Relaxed surfaces of GaLuRbCsO4 (Pca21)

Miller indices refer to the conventional cell with roughly a = 12.1 Å, b = 6.0 Å, c = 17.0 Å. A slab's termination, or an adsorbate's site, needn't be the most stable one. Unless it was free, the lattice is the bulk crystal's, which may come from another functional.

A (101) slab (16 Cs, 16 Ga, 16 Lu, 64 O and 16 Rb atoms), relaxed in r2SCAN with the first 64 atoms held:
128
Lattice="6.0228 0 0 0 20.8283 0 0 0 35.0794" pbc="T T F"
Cs 5.813 2.602 13.107
Cs 0.21 13.093 13.215
Rb 3.009 18.115 13.152
Rb 3.009 7.808 13.302
O 2.63 3.669 13.591
O 0.552 19.5 13.631
O 0.483 10.054 13.792
O 2.406 15.27 13.807
Cs 2.778 0.703 14.381
Rb 5.914 6.118 14.392
Rb 5.914 16.53 14.388
Cs 3.245 11.265 14.589
Lu 5.896 19.866 15.548
Lu 2.919 4.244 15.56
O 5.54 1.057 15.787
O 2.406 6.253 15.773
Lu 0.127 9.615 15.778
O 4.901 14.176 15.843
Lu 2.919 14.81 15.774
O 4.157 18.757 15.752
O 4.673 8.171 15.926
O 4.901 3.971 16.136
O 1.697 13.316 16.542
O 1.697 3.027 16.719
Ga 5.925 2.562 16.795
Ga 3.098 7.676 16.76
O 1.866 9.057 16.757
O 5.47 11.305 16.754
O 1.35 19.25 16.862
Ga 5.925 13.09 16.956
O 2.63 16.48 16.965
Ga 2.925 18.3 17.055
Cs 0.21 6.096 18.024
Rb 3.014 0.78 18.069
Cs 5.813 16.586 18.132
Rb 3.014 11.301 18.219
O 5.47 2.165 18.548
O 3.392 7.162 18.508
O 5.54 13.547 18.709
O 3.617 18.763 18.724
Cs 3.245 4.196 19.298
Rb 0.109 9.612 19.309
Rb 0.109 20.023 19.305
Cs 2.778 14.759 19.506
Lu 0.127 2.531 20.465
Lu 3.103 7.738 20.477
O 1.866 1.422 20.669
O 0.483 4.55 20.704
O 3.617 9.746 20.69
Lu 5.896 13.108 20.695
Lu 3.103 18.304 20.691
O 1.35 11.665 20.843
O 1.122 17.669 20.76
O 1.122 7.464 21.053
O 4.326 16.809 21.459
O 4.326 6.52 21.636
Ga 0.098 6.056 21.712
Ga 2.925 11.17 21.677
O 4.157 12.551 21.674
O 0.552 14.798 21.671
O 4.673 1.916 21.779
Ga 0.098 16.584 21.873
O 3.392 19.974 21.882
Ga 3.098 0.965 21.972
Cs 0.236 19.983 8.279
Rb 3.188 14.472 8.408
Cs 5.65 9.645 8.456
Rb 3.289 4.571 8.622
O 3.558 0.15 8.767
O 5.431 15.861 8.818
O 5.209 6.513 8.966
O 3.743 11.741 8.979
Rb 0.122 13.092 9.546
Cs 3.322 18.041 9.515
Rb 0.155 2.549 9.604
Cs 2.736 7.893 9.784
Lu 3.155 0.757 10.642
Lu 0.131 16.357 10.624
O 3.668 2.823 10.802
Lu 5.863 6.125 10.845
O 1.923 15.282 10.819
O 0.395 18.445 10.769
O 1.411 4.698 10.889
O 1.118 10.639 10.861
Lu 3.125 11.331 10.864
O 1.114 0.473 11.149
O 4.336 9.778 11.594
Ga 2.929 4.195 11.849
O 0.578 7.812 11.815
O 4.164 5.57 11.91
Ga 0.091 19.906 11.875
O 4.331 20.414 11.905
Ga 0.109 9.593 12.034
O 4.709 15.761 12.009
O 3.405 12.996 12.076
Ga 3.125 14.82 12.148
Cs 5.817 9.558 22.798
Rb 3.013 4.272 22.888
Cs 0.216 20.083 22.906
Rb 3.067 14.792 22.976
O 2.617 10.68 23.433
O 0.521 5.687 23.488
O 2.412 1.445 23.626
O 0.402 17.009 23.665
Rb 5.986 13.122 24.322
Rb 5.918 2.667 24.425
Cs 2.772 7.682 24.424
Cs 3.155 18.219 24.524
Lu 5.893 6.035 25.42
Lu 2.965 11.191 25.405
Lu 2.823 0.993 25.601
O 4.243 4.768 25.569
O 5.47 8.053 25.563
O 2.452 13.194 25.551
O 4.82 0.417 25.7
O 4.673 15.123 25.671
Lu 0.077 16.624 25.684
O 4.994 10.964 25.762
O 1.592 20.22 25.994
Ga 0.043 9.613 26.163
Ga 3.019 14.753 26.173
Ga 5.897 19.979 26.314
Ga 2.713 4.39 26.403
O 1.756 9.863 26.428
O 2.207 2.717 26.533
O 1.551 5.698 26.536
O 1.894 16.052 26.464
O 5.313 18.34 26.52

A (010) slab (16 Cs, 16 Ga, 16 Lu, 64 O and 16 Rb atoms), relaxed in r2SCAN with the first 40 atoms held:
128
Lattice="12.0633 0 0 0 16.9792 0 0 0 28.4214" pbc="T T F"
O 11.883 3.747 12.321
O 6.212 12.237 12.321
O 9.622 0.201 12.549
O 8.473 8.69 12.549
O 5.924 4.854 12.897
O 0.108 13.343 12.897
O 3.632 8.45 13.065
O 2.399 16.939 13.065
O 4.826 1.676 13.605
O 1.206 10.166 13.605
O 8.101 2.519 13.83
O 9.994 11.008 13.83
Cs 9.175 5.394 13.977
Cs 8.92 13.883 13.977
Ga 9.229 1.087 14.124
Lu 6.163 3.19 14.119
Ga 8.866 9.577 14.124
Lu 11.932 11.68 14.119
Rb 0.092 7.467 14.209
Rb 6.124 7.467 14.213
Rb 5.94 15.957 14.209
Rb 11.971 15.957 14.213
Ga 3.197 1.087 14.297
Lu 0.131 3.19 14.303
Ga 2.835 9.577 14.297
Lu 5.901 11.68 14.303
Cs 3.144 5.394 14.444
Cs 2.888 13.883 14.444
O 2.07 2.519 14.592
O 3.962 11.008 14.592
O 10.858 1.676 14.816
O 7.237 10.166 14.816
O 9.664 8.45 15.356
O 8.431 16.939 15.356
O 11.955 4.854 15.525
O 6.14 13.343 15.525
O 3.59 0.201 15.873
O 2.442 8.69 15.873
O 5.851 3.747 16.1
O 0.18 12.237 16.1
O 2.439 2.878 7.859
O 3.592 11.368 7.859
Lu 0.418 3.315 8.08
Lu 5.614 11.805 8.08
Cs 4.329 5.044 8.254
Cs 1.703 13.534 8.254
Rb 7.206 7.503 8.511
Rb 10.889 15.993 8.511
O 0.385 1.344 8.716
Ga 2.211 1.29 8.713
Ga 3.821 9.779 8.713
O 5.646 9.834 8.716
O 8.762 0.207 9.499
O 9.333 8.696 9.499
O 3.283 0.285 9.624
O 0.22 4.529 9.552
O 2.748 8.775 9.624
O 5.812 13.019 9.552
Rb 6.105 0.992 9.98
O 5.865 3.806 10.045
Rb 11.99 9.482 9.98
O 0.167 12.296 10.045
O 5.027 6.676 10.633
O 1.005 15.166 10.633
Cs 8.985 3.047 10.848
O 7.9 5.96 10.803
Cs 9.11 11.536 10.848
O 10.195 14.45 10.803
Ga 6.214 5.263 11.103
Lu 9.316 7.459 11.099
Ga 11.881 13.752 11.103
Lu 8.779 15.949 11.099
Ga 0.249 5.24 11.321
Lu 3.241 7.431 11.291
Ga 5.783 13.729 11.321
Lu 2.791 15.921 11.291
Rb 11.95 1.002 11.513
Cs 3.316 3.158 11.507
Rb 6.145 9.491 11.513
Cs 2.716 11.648 11.507
O 1.973 5.848 11.632
O 11.184 6.639 11.604
O 4.058 14.338 11.632
O 6.911 15.129 11.604
O 8.005 5.848 16.789
O 5.152 6.639 16.817
O 10.09 14.338 16.789
O 0.88 15.129 16.817
Rb 5.918 1.002 16.909
Cs 9.347 3.158 16.914
Rb 0.113 9.491 16.909
Cs 8.747 11.648 16.914
Ga 6.28 5.24 17.101
Lu 9.273 7.431 17.13
Ga 11.815 13.729 17.101
Lu 8.822 15.921 17.13
Ga 0.182 5.263 17.318
Lu 3.284 7.459 17.323
Ga 5.849 13.752 17.318
Lu 2.748 15.949 17.323
Cs 2.953 3.047 17.573
O 1.868 5.96 17.618
Cs 3.079 11.536 17.573
O 4.163 14.45 17.618
O 11.058 6.676 17.789
O 7.036 15.166 17.789
Rb 0.073 0.992 18.442
O 11.896 3.806 18.376
Rb 5.959 9.482 18.442
O 6.199 12.296 18.376
O 9.315 0.285 18.797
O 8.78 8.775 18.797
O 2.731 0.207 18.923
O 6.252 4.529 18.869
O 3.301 8.696 18.923
O 11.843 13.019 18.869
O 6.417 1.344 19.706
Ga 8.242 1.29 19.709
Ga 9.853 9.779 19.709
O 11.678 9.834 19.706
Rb 1.174 7.503 19.91
Rb 4.858 15.993 19.91
Cs 10.36 5.044 20.168
Cs 7.735 13.534 20.168
Lu 6.45 3.315 20.342
Lu 11.645 11.805 20.342
O 8.471 2.878 20.562
O 9.624 11.368 20.562

A (012) slab (24 Cs, 24 Ga, 24 Lu, 96 O and 24 Rb atoms), relaxed in r2SCAN with the first 64 atoms held:
192
Lattice="12.0633 0 0 0 20.818 0 0 0 30.154" pbc="T T F"
Ga 11.965 0.921 13.143
O 4.826 6.945 13.102
Ga 6.13 11.33 13.143
O 1.206 17.354 13.102
O 10.271 1.668 13.202
Ga 9.229 6.164 13.185
O 7.824 12.077 13.202
Ga 8.866 16.573 13.185
Ga 5.933 0.808 13.304
Ga 3.197 6.064 13.326
O 11.883 9.377 13.253
Ga 0.098 11.217 13.304
Ga 2.835 16.473 13.326
O 6.212 19.786 13.253
O 1.1 2.276 13.548
O 8.431 4.532 13.538
O 4.932 12.685 13.548
O 9.664 14.941 13.538
O 8.101 7.502 13.773
O 9.994 17.911 13.773
O 4.239 1.109 13.989
O 1.792 11.518 13.989
O 3.59 4.429 14.098
O 10.858 6.244 14.09
O 2.442 14.838 14.098
O 7.237 16.653 14.09
O 7.132 1.637 14.449
Lu 8.907 2.692 14.365
O 2.07 7.061 14.394
Lu 6.163 7.882 14.397
O 5.924 9.946 14.363
O 10.963 12.046 14.449
Lu 9.188 13.101 14.365
O 3.962 17.47 14.394
Lu 11.932 18.291 14.397
O 0.108 20.355 14.363
Lu 0.131 7.776 14.547
Lu 5.901 18.185 14.547
Lu 2.875 2.545 14.571
Lu 3.157 12.954 14.571
Rb 6.029 4.352 15.564
Cs 9.175 9.762 15.557
Rb 0.002 14.761 15.564
Cs 8.92 20.171 15.557
Rb 12.061 4.226 15.741
Rb 6.034 14.635 15.741
Cs 3.144 9.491 15.938
Cs 2.888 19.9 15.938
O 9.622 2.868 16.299
O 5.851 7.19 16.336
O 8.473 13.277 16.299
O 0.18 17.599 16.336
O 11.955 8.426 16.507
O 6.14 18.835 16.507
O 2.399 2.373 16.581
O 3.632 12.782 16.581
Cs 9.114 6.141 16.71
Cs 8.981 16.55 16.71
Rb 5.94 0.91 16.945
Rb 11.971 0.907 16.949
Rb 0.092 11.319 16.945
Rb 6.124 11.316 16.949
Cs 3.082 5.898 17.052
Cs 2.95 16.307 17.052
O 1.376 0.157 8.317
O 4.655 10.566 8.317
O 10.107 4.9 8.421
O 7.988 15.309 8.421
O 6.393 2.528 8.494
O 11.702 12.937 8.494
Ga 11.796 4.575 8.746
O 8.31 8.04 8.744
Ga 9.056 9.624 8.681
Ga 6.299 14.984 8.746
O 9.785 18.449 8.744
Ga 9.039 20.033 8.681
O 0.931 5.857 8.818
Ga 3.31 9.594 8.842
O 5.101 16.266 8.818
Ga 2.722 20.003 8.842
O 10.034 0.649 8.881
Ga 5.863 4.144 8.893
O 8.061 11.058 8.881
Ga 0.168 14.553 8.893
O 4.18 4.522 9.237
O 1.852 14.931 9.237
O 10.726 9.747 9.258
O 7.369 20.156 9.258
Lu 8.854 6.174 9.44
O 3.527 7.917 9.353
Lu 9.241 16.583 9.44
O 2.504 18.326 9.353
Lu 11.976 1.016 9.467
Lu 6.119 11.425 9.467
Lu 5.996 0.841 9.61
O 0.136 3.076 9.625
Lu 2.811 6.013 9.647
O 1.879 10.343 9.564
Lu 0.035 11.25 9.61
O 5.895 13.485 9.625
Lu 3.221 16.422 9.647
O 4.152 20.752 9.564
O 7.014 5.253 9.677
O 11.081 15.662 9.677
Cs 8.937 2.833 10.459
Rb 6.013 7.857 10.502
Cs 9.158 13.242 10.459
Rb 0.019 18.266 10.502
Rb 0.022 7.812 10.696
Rb 6.009 18.221 10.696
Cs 2.886 2.471 10.893
Cs 3.146 12.881 10.893
O 0.191 0.296 11.404
O 9.6 6.353 11.368
O 5.841 10.705 11.404
O 8.495 16.762 11.368
O 6.143 1.478 11.581
O 11.952 11.887 11.581
O 2.402 5.861 11.665
O 3.63 16.27 11.665
Cs 9.107 9.637 11.968
Cs 8.988 20.046 11.968
Rb 5.946 4.374 12.206
Rb 12.005 4.423 12.184
Rb 0.086 14.783 12.206
Rb 6.09 14.832 12.184
Cs 3.079 9.348 12.273
Cs 2.953 19.758 12.273
O 4.83 3.468 17.936
O 1.202 13.877 17.936
O 11.843 5.876 18.046
O 6.252 16.285 18.046
Ga 9.241 2.681 18.097
Ga 6.102 7.812 18.069
O 7.791 8.556 18.103
Ga 8.854 13.09 18.097
Ga 11.992 18.221 18.069
O 10.304 18.965 18.103
Ga 3.222 2.576 18.234
Ga 0.035 7.706 18.218
Ga 2.809 12.985 18.234
Ga 5.996 18.115 18.218
O 8.437 1.043 18.44
O 9.658 11.452 18.44
O 4.913 9.174 18.491
O 1.118 19.583 18.491
O 8.14 4.006 18.753
O 9.955 14.415 18.753
O 3.657 0.929 18.976
O 10.865 2.771 19.01
O 1.702 7.927 19.02
O 2.374 11.338 18.976
O 7.23 13.18 19.01
O 4.33 18.336 19.02
Lu 6.154 4.349 19.308
O 5.864 6.455 19.334
Lu 9.09 9.627 19.301
Lu 11.94 14.758 19.308
O 0.167 16.864 19.334
Lu 9.005 20.036 19.301
O 2.114 3.513 19.396
Lu 0.15 4.34 19.423
O 10.893 8.505 19.413
O 3.918 13.922 19.396
Lu 5.882 14.749 19.423
O 7.202 18.914 19.413
Lu 3.087 9.43 19.475
Lu 2.945 19.839 19.475
Rb 6.153 0.875 20.26
Rb 11.942 11.284 20.26
Rb 0.227 0.88 20.379
Rb 5.804 11.289 20.379
Cs 9.235 6.212 20.495
Cs 8.86 16.621 20.495
Cs 3.326 5.78 20.916
Cs 2.706 16.189 20.916
O 5.741 3.487 21.096
O 8.201 10.031 21.081
O 0.291 13.896 21.096
O 9.894 20.44 21.081
O 11.832 5.101 21.245
O 6.263 15.51 21.245
O 3.499 9.474 21.443
O 2.533 19.884 21.443
Cs 9.212 2.485 21.537
Cs 8.883 12.894 21.537
Rb 0.391 7.703 21.589
Rb 6.07 8.254 21.551
Rb 5.64 18.112 21.589
Rb 12.025 18.663 21.551
Cs 3.302 2.109 21.866
Cs 2.73 12.518 21.866

A (001) slab (8 Cs, 8 Ga, 8 Lu, 32 O and 8 Rb atoms), relaxed in r2SCAN with the first 28 atoms held:
64
Lattice="6.0228 0 0 0 12.0633 0 0 0 32.2525" pbc="T T F"
Rb 5.914 6.029 12.812
Rb 0.109 12.061 12.812
Ga 3.098 3.197 12.913
Ga 2.925 9.229 12.913
O 2.406 4.826 13.502
O 3.617 10.858 13.502
O 3.392 2.07 14.345
O 2.63 8.101 14.345
Cs 0.21 3.082 14.934
Cs 5.813 9.114 14.934
Lu 3.103 0.131 15.016
Lu 2.919 6.163 15.016
O 4.901 5.851 15.573
O 1.122 11.883 15.573
O 1.697 5.924 16.68
O 4.326 11.955 16.68
Ga 0.098 0.098 17.103
Ga 5.925 6.13 17.103
Cs 3.245 3.144 17.22
Cs 2.778 9.175 17.22
O 0.483 1.792 17.746
O 5.54 7.824 17.746
O 5.47 4.932 18.442
O 0.552 10.963 18.442
Rb 3.009 0.092 19.293
Lu 0.127 3.157 19.253
Rb 3.014 6.124 19.293
Lu 5.896 9.188 19.253
Cs 3.134 3.011 8.146
Cs 2.889 9.043 8.146
O 4.193 5.858 8.356
O 1.83 11.89 8.356
Ga 5.804 5.895 8.993
Ga 0.218 11.927 8.993
O 0.758 4.451 9.448
O 5.264 10.482 9.448
O 5.443 1.314 9.707
O 0.58 7.346 9.707
Lu 0.158 2.948 10.754
Rb 2.845 6.024 10.788
Lu 5.865 8.979 10.754
Rb 3.178 12.056 10.788
O 1.807 2.37 11.852
O 4.216 8.401 11.852
O 4.673 3.581 12.014
O 1.35 9.613 12.014
O 1.891 3.594 20.247
O 4.131 9.625 20.247
O 4.694 2.441 20.529
O 1.329 8.472 20.529
Rb 0.054 0.003 21.251
Rb 5.969 6.035 21.251
Ga 3.132 2.876 21.409
Ga 2.891 8.907 21.409
O 2.469 1.285 22.111
O 3.554 7.316 22.111
O 3.47 4.098 22.753
O 2.553 10.129 22.753
Cs 0.131 2.974 23.523
Lu 2.938 5.92 23.479
Cs 5.892 9.005 23.523
Lu 3.085 11.951 23.479
O 1.001 5.992 23.745
O 5.022 12.024 23.745
